Relaxed structures: Ti2S3

One point defect at a time was put into Ti2S3: Ti vacancy (site 1 of 3); Ti vacancy (site 3 of 3); Ti interstitial. The perfect cell has 40 atoms. Its lattice was held, and the atoms relaxed.

Ti2S3 (P-31c), relaxed in r2SCAN:
{"group": "P-31c", "cell": {"a": 5.949, "c": 11.543}, "sites": [["S", "12i", 0.0006, 0.3315, 0.6255], ["Ti", "2b", 0, 0, 0], ["Ti", "2d", "1/3", "2/3", 0.75], ["Ti", "4f", "1/3", "2/3", 0.5004]]}

Ti2S3 (P-31c), relaxed in r2SCAN+D3(BJ):
{"group": "P-31c", "cell": {"a": 5.903, "c": 11.464}, "sites": [["S", "12i", 0.0014, 0.3313, 0.1266], ["Ti", "2b", 0, 0, 0], ["Ti", "2d", "1/3", "2/3", 0.75], ["Ti", "4f", "1/3", "2/3", 0.5006]]}

A neutral Ti vacancy (site 1 of 3) in Ti2S3 (P-31c), 40-atom cell, relaxed in r2SCAN:
{"group": "P-3", "cell": {"a": 5.949, "c": 23.086}, "sites": [["S", "6g", 0.0003, 0.3312, 0.5627], ["S", "6g", 0.0005, 0.6696, 0.6866], ["S", "6g", 0.0018, 0.6683, 0.1884], ["S", "6g", 0.0062, 0.3459, 0.0621], ["Ti", "1b", 0, 0, 0.5], ["Ti", "2c", 0, 0, 0.2499], ["Ti", "2d", "1/3", "2/3", 0.12], ["Ti", "2d", "1/3", "2/3", 0.2505], ["Ti", "2d", "1/3", "2/3", 0.5003], ["Ti", "2d", "1/3", "2/3", 0.6248], ["Ti", "2d", "1/3", "2/3", 0.7493], ["Ti", "2d", "1/3", "2/3", 0.9975]]}

A neutral Ti vacancy (site 1 of 3) in Ti2S3 (P-31c), 40-atom cell, relaxed in PBEsol:
{"group": "P-3", "cell": {"a": 5.823, "c": 22.986}, "sites": [["S", "6g", 0.002, 0.3377, 0.0624], ["S", "6g", 0.0026, 0.3334, 0.8134], ["S", "6g", 0.003, 0.3313, 0.3139], ["S", "6g", 0.0033, 0.6713, 0.4361], ["Ti", "1b", 0, 0, 0.5], ["Ti", "2c", 0, 0, 0.2493], ["Ti", "2d", "1/3", "2/3", 0.1202], ["Ti", "2d", "1/3", "2/3", 0.2496], ["Ti", "2d", "1/3", "2/3", 0.5004], ["Ti", "2d", "1/3", "2/3", 0.625], ["Ti", "2d", "1/3", "2/3", 0.7496], ["Ti", "2d", "1/3", "2/3", 0.9985]]}

A neutral Ti vacancy (site 1 of 3) in Ti2S3 (P-31c), 40-atom cell, relaxed in r2SCAN+D3(BJ):
{"group": "P-3", "cell": {"a": 5.903, "c": 22.929}, "sites": [["S", "6g", 0.0002, 0.3323, 0.8124], ["S", "6g", 0.0014, 0.3308, 0.3138], ["S", "6g", 0.0016, 0.6703, 0.4367], ["S", "6g", 0.0052, 0.3413, 0.0622], ["Ti", "1b", 0, 0, 0.5], ["Ti", "2c", 0, 0, 0.2497], ["Ti", "2d", "1/3", "2/3", 0.12], ["Ti", "2d", "1/3", "2/3", 0.2503], ["Ti", "2d", "1/3", "2/3", 0.5004], ["Ti", "2d", "1/3", "2/3", 0.6248], ["Ti", "2d", "1/3", "2/3", 0.7494], ["Ti", "2d", "1/3", "2/3", 0.9973]]}

A neutral Ti vacancy (site 3 of 3) in Ti2S3 (P-31c), 40-atom cell, relaxed in r2SCAN:
39
Lattice="5.9495 0 0 -2.9747 5.1524 0 0 0 23.0861" pbc="T T T"
Ti 2.975 1.717 0.041
Ti 0 3.435 0.032
Ti 0 0 0.053
S -0.975 1.725 1.481
S 1.969 3.445 1.481
S -0.993 5.135 1.481
Ti 0 3.435 3.089
S 3.997 0.007 4.312
S 0.982 1.687 4.312
S 3.945 3.458 4.312
Ti 0 0 5.743
Ti 2.975 1.717 5.698
S 1.962 0.07 7.141
S 4.908 1.664 7.141
S 2.055 3.418 7.141
Ti 2.975 1.717 8.504
S 3.972 0.012 10.086
S 0.999 1.707 10.086
S 3.953 3.433 10.086
Ti 0 0 11.513
Ti 2.975 1.717 11.524
Ti 0 3.435 11.529
S -0.979 1.708 12.98
S 1.985 3.451 12.98
S -1.006 5.146 12.98
Ti 0 3.435 14.426
S 0.981 1.709 15.875
S -1.985 3.448 15.875
S 1.004 5.148 15.875
Ti 0 0 17.328
Ti 2.975 1.717 17.335
Ti 0 3.435 17.318
S 1.972 0.004 18.778
S 4.96 1.705 18.778
S 1.993 3.443 18.778
Ti 2.975 1.717 20.228
S 3.979 0.005 21.672
S 0.989 1.705 21.672
S 3.956 3.443 21.672

A neutral Ti vacancy (site 3 of 3) in Ti2S3 (P-31c), 40-atom cell, relaxed in PBEsol:
39
Lattice="5.8233 0 0 -2.9116 5.0431 0 0 0 22.9856" pbc="T T T"
Ti 2.912 1.681 0.041
Ti 0 0 0.055
Ti 0 3.362 0.05
S 1.931 0.008 1.511
S 4.851 1.669 1.511
S 1.953 3.367 1.511
Ti 0 3.362 3.044
S 3.911 0.02 4.282
S 0.973 1.646 4.282
S 3.851 3.377 4.282
Ti 0 0 5.718
Ti 2.912 1.681 5.694
S 1.931 0.022 7.125
S 4.838 1.661 7.125
S 1.965 3.359 7.125
Ti 2.912 1.681 8.479
S 0.957 1.675 10.005
S -1.94 3.377 10.005
S 0.982 5.035 10.005
Ti 0 0 11.459
Ti 2.912 1.681 11.457
Ti 0 3.362 11.473
S 1.923 0.011 12.94
S 4.852 1.66 12.94
S 1.96 3.372 12.94
Ti 0 3.362 14.36
S 3.899 0.013 15.779
S 0.974 1.66 15.779
S 3.862 3.37 15.779
Ti 0 3.362 17.241
Ti 0 0 17.252
Ti 2.912 1.681 17.26
S -0.951 1.674 18.722
S 1.937 3.382 18.722
S -0.986 5.029 18.722
Ti 2.912 1.681 20.143
S 0.95 1.674 21.559
S -1.937 3.383 21.559
S 0.987 5.029 21.559

A neutral Ti vacancy (site 3 of 3) in Ti2S3 (P-31c), 40-atom cell, relaxed in r2SCAN+D3(BJ):
39
Lattice="5.9029 0 0 -2.9514 5.112 0 0 0 22.929" pbc="T T T"
Ti 2.951 1.704 0.04
Ti 0 3.408 0.035
Ti 0 0 0.052
S -0.975 1.703 1.486
S 1.964 3.416 1.486
S -0.989 5.105 1.486
Ti 0 3.408 3.062
S 3.97 0.016 4.272
S 0.981 1.666 4.272
S 3.904 3.43 4.272
Ti 0 0 5.714
Ti 2.951 1.704 5.663
S 1.957 0.044 7.1
S 4.886 1.673 7.1
S 2.011 3.395 7.1
Ti 2.951 1.704 8.452
S 3.944 0.002 10.002
S 0.981 1.696 10.002
S 3.93 3.415 10.002
Ti 0 0 11.434
Ti 2.951 1.704 11.442
Ti 0 3.408 11.451
S 1.95 0.004 12.903
S 4.925 1.687 12.903
S 1.979 3.421 12.903
Ti 0 3.408 14.328
S 3.951 0.005 15.754
S 0.981 1.688 15.754
S 3.923 3.419 15.754
Ti 0 0 17.21
Ti 2.951 1.704 17.218
Ti 0 3.408 17.199
S -0.972 1.694 18.663
S 1.97 3.424 18.663
S -0.998 5.106 18.663
Ti 2.951 1.704 20.091
S 0.971 1.693 21.512
S -1.97 3.424 21.512
S 0.999 5.106 21.512

A neutral Ti interstitial in Ti2S3 (P-31c), 40-atom cell, relaxed in r2SCAN:
{"group": "P312", "cell": {"a": 5.949, "c": 23.086}, "sites": [["S", "6l", 0.0006, 0.3313, 0.6873], ["S", "6l", 0.3247, 0.0009, 0.938], ["S", "6l", 0.3311, 0.0007, 0.438], ["S", "6l", 0.3333, 0.0009, 0.1886], ["Ti", "1c", "1/3", "2/3", 0], ["Ti", "1e", "2/3", "1/3", 0], ["Ti", "1f", "2/3", "1/3", 0.5], ["Ti", "2g", 0, 0, 0.1276], ["Ti", "2g", 0, 0, 0.3753], ["Ti", "2h", "1/3", "2/3", 0.1264], ["Ti", "2h", "1/3", "2/3", 0.2514], ["Ti", "2h", "1/3", "2/3", 0.3753], ["Ti", "2i", "2/3", "1/3", 0.1262], ["Ti", "2i", "2/3", "1/3", 0.3756]]}

A neutral Ti interstitial in Ti2S3 (P-31c), 40-atom cell, relaxed in PBEsol:
{"group": "P312", "cell": {"a": 5.823, "c": 22.986}, "sites": [["S", "6l", 0.0037, 0.3316, 0.4396], ["S", "6l", 0.3243, 0.0006, 0.9376], ["S", "6l", 0.332, 0.0037, 0.6878], ["S", "6l", 0.3337, 0.0046, 0.1911], ["Ti", "1c", "1/3", "2/3", 0], ["Ti", "1e", "2/3", "1/3", 0], ["Ti", "1f", "2/3", "1/3", 0.5], ["Ti", "2g", 0, 0, 0.1285], ["Ti", "2g", 0, 0, 0.3758], ["Ti", "2h", "1/3", "2/3", 0.1278], ["Ti", "2h", "1/3", "2/3", 0.2519], ["Ti", "2h", "1/3", "2/3", 0.3756], ["Ti", "2i", "2/3", "1/3", 0.1277], ["Ti", "2i", "2/3", "1/3", 0.3762]]}

A neutral Ti interstitial in Ti2S3 (P-31c), 40-atom cell, relaxed in r2SCAN+D3(BJ):
{"group": "P312", "cell": {"a": 5.903, "c": 22.929}, "sites": [["S", "6l", 0.0014, 0.3309, 0.4387], ["S", "6l", 0.3237, 0.0007, 0.938], ["S", "6l", 0.3312, 0.0015, 0.6877], ["S", "6l", 0.3337, 0.0028, 0.1895], ["Ti", "1c", "1/3", "2/3", 0], ["Ti", "1e", "2/3", "1/3", 0], ["Ti", "1f", "2/3", "1/3", 0.5], ["Ti", "2g", 0, 0, 0.1281], ["Ti", "2g", 0, 0, 0.3754], ["Ti", "2h", "1/3", "2/3", 0.1268], ["Ti", "2h", "1/3", "2/3", 0.2516], ["Ti", "2h", "1/3", "2/3", 0.3754], ["Ti", "2i", "2/3", "1/3", 0.1265], ["Ti", "2i", "2/3", "1/3", 0.3758]]}
